Relaxed structures from a DFT study of an N vacancy near the interface of Si3N4 on the polar faces of GaN

They can include metastable forms and reference structures, such as a clean host or a free molecule. Learned potentials proposed many of the starting structures, and made any amorphous part.

A reaction's end (Ga75H22N145Si50, charge +2), relaxed in HSE06:
292
Lattice="11.4786 0 0 -0.4415 11.4701 0 -0.2932 -0.2245 23.9293" pbc="T T T"
H 7.256 10.273 0.042
N 10.162 1.233 0.454
N 0.03 6.632 0.549
N 9.185 4.406 0.697
N 6.996 1.965 0.835
N 3.84 2.716 0.845
N 0.763 3.571 0.838
N 6.133 4.983 0.777
N 2.168 8.858 0.848
N 10.539 9.634 0.805
N 4.303 11.091 0.786
N 1.687 0.432 0.869
N 3.059 5.78 0.902
N 5.271 8.079 0.918
N 8.308 7.356 0.95
N 7.421 10.397 1.028
Ga 8.743 2.501 1.256
Ga 9.233 10.971 1.327
Ga 0.406 1.684 1.359
Ga 5.691 3.174 1.414
Ga 10.953 4.877 1.422
Ga 4.757 6.263 1.428
Ga 1.78 7.032 1.371
Ga 10.136 7.839 1.363
Ga 0.841 10.182 1.398
Ga 6.532 0.266 1.451
Ga 3.377 0.903 1.456
Ga 2.583 4.083 1.468
Ga 7.847 5.56 1.471
Ga 3.919 9.338 1.5
Ga 7.003 8.611 1.584
N 0.357 1.74 3.342
N 8.802 2.504 3.282
N 10.105 7.842 3.335
N 9.221 10.931 3.317
N 6.537 0.187 3.412
N 3.478 0.944 3.411
N 5.655 3.26 3.381
N 2.571 3.997 3.413
N 10.968 4.832 3.351
N 7.878 5.548 3.4
N 4.82 6.315 3.407
N 1.689 7.087 3.365
N 3.913 9.359 3.425
N 0.814 10.118 3.378
N 7.008 8.606 3.492
Ga 7.014 1.99 3.943
Ga 1.685 0.449 3.977
Ga 10.096 1.233 3.986
Ga 3.901 2.73 4.022
Ga 0.805 3.505 3.992
Ga 9.213 4.265 3.987
Ga 6.106 5.025 4.027
Ga 3.023 5.801 3.972
Ga -0.051 6.6 4.024
Ga 8.355 7.329 4.033
Ga 2.124 8.858 4.021
Ga 10.532 9.64 3.984
Ga 7.457 10.422 4.015
Ga 5.231 8.082 4.067
Ga 4.345 11.154 4.054
N 7.009 1.975 5.925
N 3.02 5.797 5.948
N 1.691 0.449 5.962
N 10.099 1.214 5.958
N 3.901 2.734 5.979
N 0.814 3.502 5.955
N 9.215 4.271 5.956
N 6.122 5.025 5.984
N -0.067 6.581 5.989
N 8.346 7.335 5.999
N 5.234 8.092 6.016
N 2.134 8.867 5.978
N 10.531 9.631 5.963
N 7.455 10.4 5.983
N 4.344 11.153 6.004
Ga 6.556 0.203 6.587
Ga 3.448 0.958 6.612
Ga 0.387 1.723 6.609
Ga 8.762 2.474 6.563
Ga 5.672 3.224 6.571
Ga 2.581 4.016 6.59
Ga 10.991 4.777 6.576
Ga 7.885 5.544 6.574
Ga 4.777 6.291 6.583
Ga 1.721 7.079 6.587
Ga 10.105 7.868 6.618
Ga 7.006 8.616 6.589
Ga 3.894 9.37 6.606
Ga 0.818 10.145 6.609
Ga 9.22 10.907 6.598
N 8.758 2.469 8.523
N 5.664 3.211 8.529
N 11.011 4.775 8.538
N 4.778 6.279 8.538
N 1.725 7.08 8.542
N 6.546 0.185 8.56
N 3.451 0.952 8.577
N 0.398 1.716 8.593
N 2.585 4.009 8.561
N 7.882 5.557 8.564
N 10.099 7.887 8.635
N 7.007 8.608 8.586
N 3.89 9.351 8.555
N 0.825 10.137 8.595
N 9.22 10.901 8.57
Ga 9.236 4.253 9.073
Ga 6.086 4.988 9.112
Ga -0.027 6.568 9.12
Ga 8.328 7.338 9.118
Ga 5.208 8.065 9.12
Ga 10.1 1.219 9.174
Ga 6.992 1.968 9.174
Ga 3.897 2.732 9.207
Ga 0.85 3.493 9.231
Ga 3.014 5.785 9.2
Ga 2.138 8.849 9.221
Ga 7.449 10.415 9.169
Ga 4.321 11.132 9.174
Ga 1.718 0.435 9.271
Ga 10.56 9.703 9.26
N 9.251 4.265 10.996
N 10.088 1.218 11.117
N 6.083 4.938 11.063
N -0.025 6.597 11.062
N 5.216 8.025 11.062
N 7.439 10.424 11.146
N 4.288 11.075 11.12
N 6.998 1.96 11.154
N 3.888 2.735 11.171
N 0.841 3.511 11.24
N 3.014 5.788 11.158
N 2.144 8.813 11.193
N 1.731 0.417 11.257
N 10.579 9.762 11.34
N 8.357 7.355 11.361
Ga 7.837 5.386 11.546
Ga 10.981 4.829 11.643
Ga 10.238 7.93 11.598
Ga 6.88 8.693 11.646
Ga 6.469 0.173 11.726
Ga 8.794 2.506 11.68
Ga 4.799 6.234 11.725
Ga 0.369 1.694 11.848
Ga 5.643 3.178 11.784
Ga 1.707 7.031 11.84
Ga 3.921 9.274 11.76
Ga 3.494 0.949 11.866
Ga 2.612 4.033 11.932
Ga 9.134 11.014 11.871
Ga 0.979 10.122 12.021
Si 8.28 7.244 13.264
H 3.745 1.081 13.447
H 0.227 1.488 13.39
N 9.009 2.905 13.522
N 8.056 5.612 13.461
N 6.138 -0.011 13.564
N 10.774 5.22 13.581
N 5.057 6.075 13.616
N 9.938 7.801 13.634
N 6.974 8.264 13.552
N 2.941 4.296 13.805
N 1.372 7.137 13.77
N 4.088 8.649 13.759
N 9.064 -0.021 13.929
N 5.574 3.111 13.881
H -0.036 4.549 14.023
H 9.976 8.736 14.041
N 1.589 9.795 13.969
H 6.541 3.373 14.097
Si 9.161 4.516 14.051
H 4.286 9.586 14.141
Si 5.526 7.576 14.237
Si -0.203 6.777 14.329
Si 4.544 4.632 14.375
H 0.452 2.653 14.461
Si 2.416 8.324 14.509
H 9.363 10.989 14.502
Si 5.635 1.32 14.604
Si 7 11.178 14.632
Si 8.877 1.701 14.712
N 0.537 3.422 15.128
N 7.299 1.37 15.278
Si 2.164 3.924 15.281
Si 0.944 10.582 15.278
N 1.541 0.788 15.523
N 9.186 4.302 15.712
N 10.711 10.598 15.687
N 3.358 2.75 15.848
N 4.695 0.461 15.912
N 10.131 1.817 15.907
N 5.842 7.631 15.931
N 6.697 10.154 15.937
N 10.973 6.841 16.026
N 4.668 4.851 16.095
Si 10.609 3.452 16.171
N 2.894 8.019 16.167
Si -0.078 0.776 16.298
Si 3.044 1.183 16.294
H 9.016 5.08 16.335
N 1.896 5.286 16.4
Si 7.219 8.578 16.484
Si 9.653 7.685 16.938
Si 4.482 7.916 16.918
N 1.338 9.987 16.898
Si 5.332 10.853 16.932
Si 4.511 3.362 17.001
H 6.409 2.087 17.082
Si 3.403 5.423 17.21
Si 0.434 5.781 17.17
Si -0.308 10.179 17.333
N 4.308 9.562 17.518
N 11.026 4.243 17.598
Si 2.574 9.135 17.614
N 5.668 2.37 17.725
N 2.604 1.364 17.93
H 6.766 6.053 17.888
N -0.117 0.301 18.008
N 10.312 8.933 17.978
N 9.333 6.462 18.084
N 4.081 6.704 18.107
N 6.859 0.131 18.181
N 3.46 4.023 18.198
N 7.102 8.778 18.193
H 2.113 0.604 18.374
N 0.573 6.775 18.584
H 8.731 2.137 18.716
Si 7.89 5.989 18.836
Si 2.665 2.739 18.95
Si 7.377 10.378 18.912
N 9.668 2.212 19.098
Si 10.047 3.898 19.058
Si 5.891 1.284 19.159
N 8.345 4.425 19.349
N 2.125 8.847 19.336
Si 10.382 0.693 19.43
Si 10.535 6.539 19.37
N 8.983 10.695 19.519
Si 10.103 9.318 19.678
Si 4.277 6.282 19.836
Si 6.506 8.134 19.757
N 4.974 -0.064 19.95
Si 1.589 7.273 19.942
N 1.288 3.037 19.966
N 3.816 2.3 20.12
N 10.918 4.998 20.062
N 5.421 4.905 20.183
N 2.551 5.869 20.253
N 7.484 6.856 20.287
N 9.873 7.787 20.328
N 4.893 7.934 20.28
N 6.639 9.767 20.338
N 6.393 2.479 20.371
N 2.142 0.326 20.5
Si 7.107 4.039 20.458
Si 1.113 4.667 20.61
N -0.018 9.895 20.605
Si 1.729 10.069 20.582
Si 3.774 0.737 20.805
Si 4.892 3.369 20.77
Si 4.781 9.749 20.815
N 10.996 0.941 21.143
Si 1.134 1.607 21.06
H -0.364 10.714 21.12
N 0.686 7.367 21.549
Si 8.685 7.376 21.497
H 0.149 8.231 21.51
N 3.141 9.896 21.674
Si 7.259 10.104 21.939
N 8.368 0.288 22.163
N 7.362 4.298 22.188
N 0.764 4.834 22.317
N 8.196 8.751 22.341
N 4.516 3.636 22.425
N 9.541 6.029 22.373
N 5.527 10.156 22.413
H 7.567 0.836 22.491
N 4.074 0.943 22.478
Si 9.807 1.26 22.516
N 1.678 2.309 22.541
N 10.12 3.034 22.531
H 5.492 6.119 22.576
Si -0.173 6.238 22.65
Si 8.968 4.396 22.85
Si 0.378 3.357 23.045
Si 5.786 4.722 22.954
Si 4.051 10.835 22.966
Si 3.427 2.409 23.053
H 10.174 9.392 23.716
H 5.023 7.907 23.83
H 1.931 8.636 23.757
H 7.96 7.288 23.871
